Relaxed structures from a DFT study of Al(dmap)(CH3)2 adsorbed on Al-terminated θ-CuAl2(001) precovered with 10.9 O per nm²

They can include metastable forms and reference structures, such as a clean host or a free molecule. Learned potentials proposed many of the starting structures, and made any amorphous part.

A slab (Al81C7Cu30H18NO21), relaxed in rev-vdW-DF2 with the first 60 atoms held:
158
Lattice="13.5152 0 0 0 13.5152 0 0 0 25" pbc="T T F"
Al 2.275 0.068 6
Al 5.474 0.428 6
Al 13.447 2.275 6
Al 3.131 2.635 6
Al 7.681 2.771 6
Al 10.88 3.131 6
Al 5.338 4.978 6
Al 8.537 5.338 6
Al 13.087 5.474 6
Al 2.771 5.834 6
Al 10.744 7.681 6
Al 0.428 8.041 6
Al 4.978 8.177 6
Al 8.177 8.537 6
Al 2.635 10.384 6
Al 5.834 10.744 6
Al 10.384 10.88 6
Al 0.068 11.24 6
Al 8.041 13.087 6
Al 11.24 13.447 6
Cu 0 0 7.218
Cu 9.461 1.352 7.218
Cu 5.406 2.703 7.218
Cu 1.352 4.055 7.218
Cu 10.812 5.406 7.218
Cu 6.758 6.758 7.218
Cu 2.703 8.109 7.218
Cu 12.164 9.461 7.218
Cu 8.109 10.812 7.218
Cu 4.055 12.164 7.218
Al 3.987 0.924 8.435
Al 7.186 1.284 8.435
Al 11.736 1.419 8.435
Al 1.419 1.779 8.435
Al 9.393 3.627 8.435
Al 12.591 3.987 8.435
Al 3.627 4.122 8.435
Al 6.826 4.482 8.435
Al 1.284 6.33 8.435
Al 4.482 6.69 8.435
Al 9.033 6.826 8.435
Al 12.232 7.186 8.435
Al 6.69 9.033 8.435
Al 9.889 9.393 8.435
Al 0.924 9.529 8.435
Al 4.122 9.889 8.435
Al 12.096 11.736 8.435
Al 1.779 12.096 8.435
Al 6.33 12.232 8.435
Al 9.529 12.591 8.435
Cu 0 0 9.653
Cu 9.461 1.352 9.653
Cu 5.406 2.703 9.653
Cu 1.352 4.055 9.653
Cu 10.812 5.406 9.653
Cu 6.758 6.758 9.653
Cu 2.703 8.109 9.653
Cu 12.164 9.461 9.653
Cu 8.109 10.812 9.653
Cu 4.055 12.164 9.653
Al 5.026 8.323 10.62
Al 2.238 0 10.8
Al 5.609 0.389 10.799
Al 13.442 2.193 10.822
Al 3.142 2.566 10.792
Al 7.665 2.68 10.838
Al 8.549 5.257 10.847
Al 8.189 8.586 10.808
Al 2.725 10.506 10.843
Al 5.824 10.821 10.844
Al 10.758 7.638 10.877
Al 0.28 7.941 10.877
Al 10.33 10.781 10.887
Al 0.065 11.129 10.893
Al 8.231 13.052 10.921
Al 11.249 13.434 10.888
Al 10.809 3.155 10.951
Al 2.4 5.956 11.016
Al 5.485 4.939 11.121
Al 12.988 5.215 11.061
Cu 6.919 6.756 12.019
Cu 2.487 8.384 12.01
Cu 8.005 10.841 12.049
Cu 9.504 1.365 12.097
Cu 1.395 3.813 12.113
O 3.97 5.804 12.063
Cu 12.059 9.443 12.066
Cu 4.131 12.278 12.136
Cu 5.354 2.621 12.153
Cu 10.693 5.472 12.154
Cu 13.406 13.235 12.169
Al 3.825 1.029 13.083
Al 7.331 1.563 13.354
Al 0.835 1.758 13.368
Al 3.445 4.494 13.434
Al 6.301 11.995 13.404
Al 1.923 12.557 13.379
Al 6.803 9.199 13.543
Al 12.252 7.418 13.566
O 5.945 7.634 13.567
Al 3.808 10.257 13.614
Al 9.235 4.096 13.75
Al 4.308 6.908 13.744
Al 10.057 9.558 13.672
Al 9.211 12.853 13.681
Al 12.26 4.245 13.765
Al 6.63 4.722 13.768
Al 9.23 6.998 13.796
O 3.426 8.51 13.818
Al 11.147 1.76 13.924
Al 11.867 12.13 13.917
O 2.271 0.798 14.085
O 12.859 2.473 14.143
O 8.458 8.668 14.098
O 7.652 3.202 14.153
O 10.171 11.299 14.166
O 7.4 13.35 14.163
O 2.667 6.016 14.309
O 5.576 10.431 14.256
O 2.134 10.932 14.29
O 4.992 5.189 14.35
O 8.25 5.588 14.354
O 13.037 5.792 14.418
O 10.736 7.896 14.44
O 0.349 8.207 14.382
O 10.867 0.092 14.527
O 10.682 3.452 14.577
Al 1.086 6.612 14.751
Al 0.7 9.933 14.753
O 12.867 11.113 15.049
H 2.862 7.992 16.286
O 0.758 9.804 16.598
H 1.222 4.584 16.834
H 2.847 5.327 16.771
N 1.23 6.71 16.76
Al 12.868 11.069 16.895
H 12.795 5.982 17.102
C 2.176 7.834 17.137
H 12.915 7.758 17.056
H 11.008 9.268 17.058
H 3.408 10.268 17.062
H 0.949 13.1 17.127
C 1.841 5.418 17.196
C 13.407 6.842 17.4
H 12.799 0.036 17.532
C 1.593 9.183 17.577
C 0.038 12.753 17.644
C 11.336 10.119 17.679
H 10.469 10.794 17.774
C 2.755 10.11 17.935
H 2.787 7.482 17.985
H 1.887 5.38 18.297
H 2.366 11.086 18.252
H 13.506 6.856 18.497
H 0.971 9.026 18.476
H 11.539 9.732 18.692
H 0.269 12.694 18.721
H 3.359 9.693 18.754

A slab (Al81C7Cu30H18NO21), relaxed in rev-vdW-DF2 with the first 60 atoms held:
158
Lattice="13.5152 0 0 0 13.5152 0 0 0 25" pbc="T T F"
Al 2.275 0.068 6
Al 5.474 0.428 6
Al 13.447 2.275 6
Al 3.131 2.635 6
Al 7.681 2.771 6
Al 10.88 3.131 6
Al 5.338 4.978 6
Al 8.537 5.338 6
Al 13.087 5.474 6
Al 2.771 5.834 6
Al 10.744 7.681 6
Al 0.428 8.041 6
Al 4.978 8.177 6
Al 8.177 8.537 6
Al 2.635 10.384 6
Al 5.834 10.744 6
Al 10.384 10.88 6
Al 0.068 11.24 6
Al 8.041 13.087 6
Al 11.24 13.447 6
Cu 0 0 7.218
Cu 9.461 1.352 7.218
Cu 5.406 2.703 7.218
Cu 1.352 4.055 7.218
Cu 10.812 5.406 7.218
Cu 6.758 6.758 7.218
Cu 2.703 8.109 7.218
Cu 12.164 9.461 7.218
Cu 8.109 10.812 7.218
Cu 4.055 12.164 7.218
Al 3.987 0.924 8.435
Al 7.186 1.284 8.435
Al 11.736 1.419 8.435
Al 1.419 1.779 8.435
Al 9.393 3.627 8.435
Al 12.591 3.987 8.435
Al 3.627 4.122 8.435
Al 6.826 4.482 8.435
Al 1.284 6.33 8.435
Al 4.482 6.69 8.435
Al 9.033 6.826 8.435
Al 12.232 7.186 8.435
Al 6.69 9.033 8.435
Al 9.889 9.393 8.435
Al 0.924 9.529 8.435
Al 4.122 9.889 8.435
Al 12.096 11.736 8.435
Al 1.779 12.096 8.435
Al 6.33 12.232 8.435
Al 9.529 12.591 8.435
Cu 0 0 9.653
Cu 9.461 1.352 9.653
Cu 5.406 2.703 9.653
Cu 1.352 4.055 9.653
Cu 10.812 5.406 9.653
Cu 6.758 6.758 9.653
Cu 2.703 8.109 9.653
Cu 12.164 9.461 9.653
Cu 8.109 10.812 9.653
Cu 4.055 12.164 9.653
Al 5.024 8.307 10.627
Al 2.247 0.003 10.826
Al 5.637 0.392 10.794
Al 3.154 2.534 10.773
Al 10.69 7.671 10.759
Al 8.163 8.578 10.797
Al 2.647 10.529 10.842
Al 5.83 10.823 10.815
Al 10.352 10.874 10.798
Al 13.46 2.144 10.902
Al 7.698 2.737 10.86
Al 8.553 5.308 10.86
Al 13.011 5.413 10.932
Al 0.379 8.075 10.854
Al 8.258 13.047 10.939
Al 11.282 13.492 10.932
Al 10.845 3.191 10.959
Al 2.518 5.967 10.963
Al 13.48 11.174 10.996
Al 5.494 4.896 11.141
Cu 1.219 4.002 11.988
Cu 6.827 6.846 11.984
Cu 2.669 8.372 12.004
Cu 8.015 10.769 12.014
Cu 9.535 1.409 12.115
O 3.949 5.628 12.142
Cu 11.943 9.377 12.109
Cu 4.185 12.236 12.129
Cu 5.379 2.627 12.179
Cu 10.799 5.555 12.157
Cu 13.492 13.333 12.202
Al 3.938 0.96 13.098
Al 12.547 7.283 13.23
Al 7.315 1.457 13.333
Al 8.989 6.803 13.334
Al 9.836 9.814 13.341
Al 6.389 11.93 13.388
Al 1.994 12.523 13.387
Al 1.121 1.926 13.535
Al 3.547 4.468 13.627
Al 6.99 9.123 13.608
Al 3.933 10.242 13.625
Al 9.24 3.847 13.654
Al 12.326 4.276 13.738
O 6.091 7.578 13.731
Al 9.345 13.001 13.724
O 2.119 3.437 13.755
Al 6.631 4.467 13.779
Al 4.427 6.891 13.829
O 3.565 8.497 13.82
Al 11.357 1.76 13.858
Al 11.96 12.161 13.905
O 2.394 0.708 14.126
O 13.024 2.551 14.134
O 8.764 8.48 14.107
O 10.227 11.422 14.108
O 8.232 5.364 14.151
O 7.482 13.277 14.159
O 7.671 2.99 14.256
O 0.525 8.184 14.305
O 5.72 10.38 14.26
O 2.232 10.902 14.302
O 5.088 5.126 14.431
O 13.198 5.772 14.369
O 2.806 6.036 14.401
O 10.778 3.432 14.49
O 11.027 0.154 14.567
Al 0.795 9.902 14.735
Al 1.208 6.61 14.79
O 12.944 11.076 14.992
H 2.936 7.964 16.4
O 0.775 9.752 16.581
H 1.293 4.567 16.823
N 1.278 6.695 16.796
H 10.997 9.147 16.825
Al 12.843 10.977 16.83
H 2.909 5.329 16.853
H 12.949 7.726 17.046
H 12.842 5.946 17.07
H 3.4 10.276 17.098
C 1.883 5.4 17.233
C 2.203 7.819 17.213
H 0.851 13.036 17.201
C 13.435 6.81 17.395
C 11.281 9.98 17.49
H 10.402 10.644 17.547
C 1.594 9.173 17.598
H 12.675 13.424 17.564
C 13.449 12.645 17.674
C 2.733 10.125 17.961
H 2.765 7.477 18.098
H 1.881 5.342 18.334
H 2.323 11.1 18.252
H 13.5 6.813 18.495
H 0.949 9.032 18.484
H 11.422 9.562 18.502
H 3.328 9.732 18.799
H 0.131 12.55 18.755

A slab (Al81C7Cu30H18NO21), relaxed in rev-vdW-DF2 with the first 60 atoms held:
158
Lattice="13.5152 0 0 0 13.5152 0 0 0 25" pbc="T T F"
Al 2.275 0.068 6
Al 5.474 0.428 6
Al 13.447 2.275 6
Al 3.131 2.635 6
Al 7.681 2.771 6
Al 10.88 3.131 6
Al 5.338 4.978 6
Al 8.537 5.338 6
Al 13.087 5.474 6
Al 2.771 5.834 6
Al 10.744 7.681 6
Al 0.428 8.041 6
Al 4.978 8.177 6
Al 8.177 8.537 6
Al 2.635 10.384 6
Al 5.834 10.744 6
Al 10.384 10.88 6
Al 0.068 11.24 6
Al 8.041 13.087 6
Al 11.24 13.447 6
Cu 0 0 7.218
Cu 9.461 1.352 7.218
Cu 5.406 2.703 7.218
Cu 1.352 4.055 7.218
Cu 10.812 5.406 7.218
Cu 6.758 6.758 7.218
Cu 2.703 8.109 7.218
Cu 12.164 9.461 7.218
Cu 8.109 10.812 7.218
Cu 4.055 12.164 7.218
Al 3.987 0.924 8.435
Al 7.186 1.284 8.435
Al 11.736 1.419 8.435
Al 1.419 1.779 8.435
Al 9.393 3.627 8.435
Al 12.591 3.987 8.435
Al 3.627 4.122 8.435
Al 6.826 4.482 8.435
Al 1.284 6.33 8.435
Al 4.482 6.69 8.435
Al 9.033 6.826 8.435
Al 12.232 7.186 8.435
Al 6.69 9.033 8.435
Al 9.889 9.393 8.435
Al 0.924 9.529 8.435
Al 4.122 9.889 8.435
Al 12.096 11.736 8.435
Al 1.779 12.096 8.435
Al 6.33 12.232 8.435
Al 9.529 12.591 8.435
Cu 0 0 9.653
Cu 9.461 1.352 9.653
Cu 5.406 2.703 9.653
Cu 1.352 4.055 9.653
Cu 10.812 5.406 9.653
Cu 6.758 6.758 9.653
Cu 2.703 8.109 9.653
Cu 12.164 9.461 9.653
Cu 8.109 10.812 9.653
Cu 4.055 12.164 9.653
Al 5.011 8.279 10.629
Al 0.103 11.179 10.744
Al 2.271 0.084 10.787
Al 5.615 0.327 10.808
Al 13.467 2.244 10.801
Al 8.267 8.567 10.763
Al 2.732 10.421 10.773
Al 5.821 10.78 10.827
Al 10.348 10.894 10.835
Al 3.132 2.662 10.908
Al 7.646 2.74 10.89
Al 10.866 3.128 10.921
Al 8.605 5.314 10.908
Al 0.321 8.046 10.88
Al 8.222 13.019 10.941
Al 11.274 0.015 10.968
Al 5.519 4.904 10.991
Al 13.053 5.385 10.954
Al 2.541 5.9 11.023
Al 10.834 7.59 10.977
O 4.187 5.838 11.891
Cu 7.014 6.805 11.996
Cu 2.435 8.273 11.99
Cu 9.428 1.388 12.077
Cu 5.326 2.486 12.149
Cu 1.361 3.964 12.147
Cu 11.992 9.463 12.054
Cu 8.006 10.741 12.057
Cu 10.811 5.335 12.178
Cu 4.104 12.124 12.169
Cu 13.461 13.217 12.164
Al 3.747 0.873 12.99
Al 1.788 11.89 13.007
Al 7.255 1.337 13.344
Al 0.869 1.741 13.285
Al 6.256 11.798 13.423
Al 9.177 3.634 13.576
Al 4.426 6.631 13.588
O 6.061 7.41 13.633
O 3.567 8.233 13.623
Al 6.854 9.009 13.566
Al 0.675 9.254 13.628
Al 3.833 9.99 13.618
Al 9.196 6.707 13.735
Al 11.813 11.792 13.706
Al 9.146 12.523 13.658
Al 11.15 1.428 13.829
Al 12.132 3.9 13.846
Al 1.184 5.864 13.801
Al 12.182 6.78 13.801
Al 10.076 9.238 13.753
Al 3.639 4.046 13.937
O 12.737 10.252 13.944
O 12.823 2.2 14.097
O 0.342 7.536 14.12
O 8.48 8.408 14.148
O 2.038 10.424 14.124
O 2.394 1.266 14.198
O 5.248 4.947 14.154
O 10.136 10.978 14.176
O 7.375 13.144 14.166
O 2.898 5.721 14.342
O 5.587 10.213 14.256
O 7.606 2.845 14.358
O 8.382 5.234 14.424
O 10.793 13.277 14.378
O 10.599 3.087 14.548
O 10.741 7.605 14.46
O 13.043 5.271 14.552
Al 6.808 4.406 14.703
O 3.617 3.252 15.669
H 5.232 0.319 15.836
Al 2.862 1.523 15.928
C 4.311 0.276 16.444
H 4.867 5.773 16.434
H 3.933 12.756 16.36
H 0.466 2.233 16.712
N 6.435 4.381 16.696
H 6.022 2.295 16.799
H 2.503 5.624 16.758
C 3.844 3.923 16.942
H 7.222 6.352 16.904
C 5.051 4.872 17.033
H 0.822 0.543 17.081
C 1.26 1.558 17.071
H 7.721 2.745 17.079
H 8.425 5.042 17.058
C 6.68 3.031 17.274
H 1.712 4.113 17.278
C 7.401 5.345 17.307
C 2.615 4.725 17.378
H 4.617 0.398 17.498
H 4.006 3.109 17.674
H 1.466 1.814 18.124
H 5.075 5.177 18.095
H 6.496 3.05 18.361
H 2.71 5.025 18.432
H 7.269 5.359 18.401

A slab (Al80Cu30O20), relaxed in rev-vdW-DF2 with the first 60 atoms held:
130
Lattice="13.5152 0 0 0 13.5152 0 0 0 25" pbc="T T F"
Al 2.275 0.068 6
Al 5.474 0.428 6
Al 13.447 2.275 6
Al 3.131 2.635 6
Al 7.681 2.771 6
Al 10.88 3.131 6
Al 5.338 4.978 6
Al 8.537 5.338 6
Al 13.087 5.474 6
Al 2.771 5.834 6
Al 10.744 7.681 6
Al 0.428 8.041 6
Al 4.978 8.177 6
Al 8.177 8.537 6
Al 2.635 10.384 6
Al 5.834 10.744 6
Al 10.384 10.88 6
Al 0.068 11.24 6
Al 8.041 13.087 6
Al 11.24 13.447 6
Cu 0 0 7.218
Cu 9.461 1.352 7.218
Cu 5.406 2.703 7.218
Cu 1.352 4.055 7.218
Cu 10.812 5.406 7.218
Cu 6.758 6.758 7.218
Cu 2.703 8.109 7.218
Cu 12.164 9.461 7.218
Cu 8.109 10.812 7.218
Cu 4.055 12.164 7.218
Al 3.987 0.924 8.435
Al 7.186 1.284 8.435
Al 11.736 1.419 8.435
Al 1.419 1.779 8.435
Al 9.393 3.627 8.435
Al 12.591 3.987 8.435
Al 3.627 4.122 8.435
Al 6.826 4.482 8.435
Al 1.284 6.33 8.435
Al 4.482 6.69 8.435
Al 9.033 6.826 8.435
Al 12.232 7.186 8.435
Al 6.69 9.033 8.435
Al 9.889 9.393 8.435
Al 0.924 9.529 8.435
Al 4.122 9.889 8.435
Al 12.096 11.736 8.435
Al 1.779 12.096 8.435
Al 6.33 12.232 8.435
Al 9.529 12.591 8.435
Cu 0 0 9.653
Cu 9.461 1.352 9.653
Cu 5.406 2.703 9.653
Cu 1.352 4.055 9.653
Cu 10.812 5.406 9.653
Cu 6.758 6.758 9.653
Cu 2.703 8.109 9.653
Cu 12.164 9.461 9.653
Cu 8.109 10.812 9.653
Cu 4.055 12.164 9.653
Al 5.024 8.307 10.62
Al 5.6 0.377 10.792
Al 13.469 2.194 10.826
Al 3.139 2.56 10.801
Al 7.656 2.659 10.838
Al 8.53 5.243 10.83
Al 0.256 7.884 10.822
Al 8.21 8.576 10.794
Al 2.758 10.454 10.842
Al 5.815 10.8 10.849
Al 2.231 13.499 10.812
Al 10.814 7.632 10.919
Al 10.337 10.722 10.933
Al 0.077 11.133 10.928
Al 8.235 13.053 10.92
Al 11.244 13.4 10.895
Al 10.807 3.151 10.955
Al 12.961 5.182 11.019
Al 5.511 4.93 11.12
Al 2.415 5.953 11.09
O 4.041 5.775 12.046
Cu 6.94 6.769 12.021
Cu 2.359 8.285 12.033
Cu 7.988 10.845 12.044
Cu 9.517 1.36 12.097
Cu 1.421 3.853 12.126
Cu 10.653 5.46 12.136
Cu 12.16 9.419 12.094
Cu 4.12 12.264 12.127
Cu 5.353 2.6 12.154
Cu 13.395 13.292 12.16
Al 3.833 1.004 13.087
Al 7.338 1.594 13.361
Al 0.858 1.777 13.37
Al 6.286 12.01 13.41
Al 1.892 12.567 13.399
Al 3.534 4.487 13.463
O 6.001 7.628 13.598
Al 6.787 9.227 13.563
Al 3.773 10.246 13.627
Al 12.285 4.274 13.741
Al 12.261 7.5 13.732
O 3.487 8.487 13.696
Al 10.065 9.62 13.702
Al 9.207 12.92 13.703
Al 9.285 4.155 13.789
Al 6.707 4.756 13.783
Al 1.23 6.638 13.839
Al 4.369 6.897 13.802
Al 9.221 7.058 13.811
Al 11.164 1.804 13.941
Al 0.432 9.997 14.049
O 2.278 0.799 14.082
O 12.88 2.508 14.111
O 7.711 3.234 14.136
O 8.459 8.733 14.089
Al 11.84 12.213 14.1
O 13.096 5.856 14.213
O 5.551 10.448 14.249
O 2.071 10.882 14.163
O 10.148 11.37 14.161
O 7.393 13.373 14.154
O 5.078 5.172 14.343
O 8.289 5.629 14.389
O 2.785 5.992 14.354
O 0.395 8.206 14.381
O 10.706 7.95 14.482
O 10.835 0.171 14.593
O 10.724 3.492 14.59
O 12.906 11.106 14.884
